Relaxed structures: Fm-3m LiF(100) on R-3m NaLuS2(10-14)

4 cells of LiF(100) on 1 of NaLuS2(10-14), with [001] along [1-210]; the film is strained by −0.2% and −2.6% in the plane and +1.2% along its normal. The learned potential PET-MAD placed the film on the substrate, for up to three pairs of terminations. DFT then relaxed up to 6 Å on each side of the interface, with the rest of the substrate held and the rest of the film rigid, and the same atoms of each slab alone.

The interface (36 F, 36 Li, 7 Lu, 7 Na and 14 S atoms), relaxed in r2SCAN+rVV10:
100
Lattice="3.8648 0 0 0 7.9165 0 0 0 50.4" pbc="T T F"
S 1.936 6.633 7.32
Na 0.004 4.527 7.437
S 1.935 2.329 7.548
Lu 0.002 0.44 7.648
S 0.001 0.579 10.217
Lu 1.933 2.466 10.22
Na 1.932 6.378 10.201
S 0.001 4.301 10.317
S 1.932 2.478 12.915
Na 0 0.369 13.004
Lu 0 4.328 13.004
S 1.932 6.177 13.092
S 0 4.365 15.68
Na 1.932 2.256 15.768
Lu 1.932 6.214 15.768
S 0 0.148 15.856
S 1.932 6.252 18.444
Lu 0 0.185 18.533
Na 0 4.143 18.533
S 1.932 2.034 18.621
S 3.864 0.224 21.209
Lu 1.931 2.061 21.3
Na 1.931 6.028 21.306
S 3.864 3.907 21.355
S 1.931 2.147 24.001
Lu 3.863 4.03 23.986
Na 3.861 7.897 24.048
S 1.931 5.8 24.158
F 3.861 3.941 26.3
F 3.86 0.006 26.783
Li 1.927 3.977 26.787
Li 3.858 5.988 26.827
Li 3.86 1.943 26.887
Li 1.928 7.91 26.979
F 1.927 2.015 27.085
F 1.927 5.908 27.144
F 1.927 0.01 28.993
Li 1.928 2 28.971
F 3.86 2.006 28.992
F 1.927 3.956 29.001
Li 1.925 5.924 28.998
F 3.86 5.921 29.028
Li 3.86 7.911 29.002
Li 3.859 3.967 29.137
Li 1.927 0.006 31.019
F 3.86 0.007 31.023
F 1.927 1.985 31.031
Li 3.86 1.97 31.026
F 3.86 3.958 31.048
F 1.927 5.939 31.041
Li 3.859 5.954 31.034
Li 1.926 3.959 31.05
F 1.927 0.004 33.047
Li 3.859 0.004 33.047
Li 1.927 1.983 33.047
F 3.859 1.983 33.047
F 1.927 3.962 33.047
Li 3.859 3.962 33.047
Li 1.927 5.941 33.047
F 3.859 5.941 33.047
Li 1.927 0.004 35.054
F 3.859 0.004 35.054
F 1.927 1.983 35.054
Li 3.859 1.983 35.054
Li 1.927 3.962 35.054
F 3.859 3.962 35.054
F 1.927 5.941 35.054
Li 3.859 5.941 35.054
F 1.927 0.004 37.06
Li 3.859 0.004 37.06
Li 1.927 1.983 37.06
F 3.859 1.983 37.06
F 1.927 3.962 37.06
Li 3.859 3.962 37.06
Li 1.927 5.941 37.06
F 3.859 5.941 37.06
Li 1.927 0.004 39.067
F 3.859 0.004 39.067
F 1.927 1.983 39.067
Li 3.859 1.983 39.067
Li 1.927 3.962 39.067
F 3.859 3.962 39.067
F 1.927 5.941 39.067
Li 3.859 5.941 39.067
F 1.929 0.003 41.078
Li 3.863 0.005 41.086
Li 1.93 1.984 41.086
F 3.861 1.982 41.078
F 1.929 3.962 41.078
Li 3.863 3.963 41.086
Li 1.93 5.942 41.086
F 3.861 5.941 41.078
Li 1.93 0.002 43.039
Li 3.863 1.981 43.039
Li 1.93 3.96 43.039
Li 3.863 5.939 43.039
F 3.862 0.004 43.121
F 1.93 1.983 43.121
F 3.862 3.962 43.121
F 1.93 5.941 43.121

The strained slab of Fm-3m LiF(100) alone (36 F and 36 Li atoms), relaxed in r2SCAN+rVV10:
72
Lattice="3.8648 0 0 0 7.9165 0 0 0 30.24" pbc="T T F"
Li 1.925 0.002 7.125
F 3.857 0.003 7.066
F 1.924 1.982 7.066
Li 3.857 1.981 7.125
Li 1.925 3.96 7.125
F 3.857 3.962 7.066
F 1.924 5.941 7.066
Li 3.857 5.939 7.125
F 1.924 0.004 9.1
Li 3.856 0.003 9.087
Li 1.923 1.982 9.087
F 3.856 1.983 9.1
F 1.924 3.962 9.1
Li 3.856 3.961 9.087
Li 1.923 5.94 9.087
F 3.856 5.941 9.1
Li 1.923 0.003 11.105
F 3.855 0.004 11.104
F 1.923 1.983 11.104
Li 3.855 1.982 11.105
Li 1.923 3.962 11.105
F 3.855 3.962 11.104
F 1.923 5.942 11.104
Li 3.855 5.941 11.105
F 1.922 0.005 13.114
Li 3.855 0.005 13.114
Li 1.922 1.984 13.114
F 3.855 1.984 13.114
F 1.922 3.963 13.114
Li 3.855 3.963 13.114
Li 1.922 5.942 13.114
F 3.855 5.942 13.114
Li 1.922 0.005 15.121
F 3.855 0.005 15.121
F 1.922 1.984 15.121
Li 3.855 1.984 15.121
Li 1.922 3.963 15.121
F 3.855 3.963 15.121
F 1.922 5.942 15.121
Li 3.855 5.942 15.121
F 1.922 0.005 17.128
Li 3.855 0.005 17.128
Li 1.922 1.984 17.128
F 3.855 1.984 17.128
F 1.922 3.963 17.128
Li 3.855 3.963 17.128
Li 1.922 5.942 17.128
F 3.855 5.942 17.128
Li 1.922 0.005 19.135
F 3.855 0.005 19.135
F 1.922 1.984 19.135
Li 3.855 1.984 19.135
Li 1.922 3.963 19.135
F 3.855 3.963 19.135
F 1.922 5.942 19.135
Li 3.855 5.942 19.135
F 1.924 0.004 21.145
F 3.857 1.984 21.145
F 1.924 3.963 21.145
F 3.857 5.942 21.145
Li 3.858 0.006 21.154
Li 1.925 1.985 21.154
Li 3.858 3.964 21.154
Li 1.925 5.943 21.154
Li 1.925 0.003 23.107
Li 3.858 1.982 23.107
Li 1.925 3.961 23.107
Li 3.858 5.94 23.107
F 3.858 0.005 23.189
F 1.925 1.984 23.189
F 3.858 3.963 23.189
F 1.925 5.942 23.189
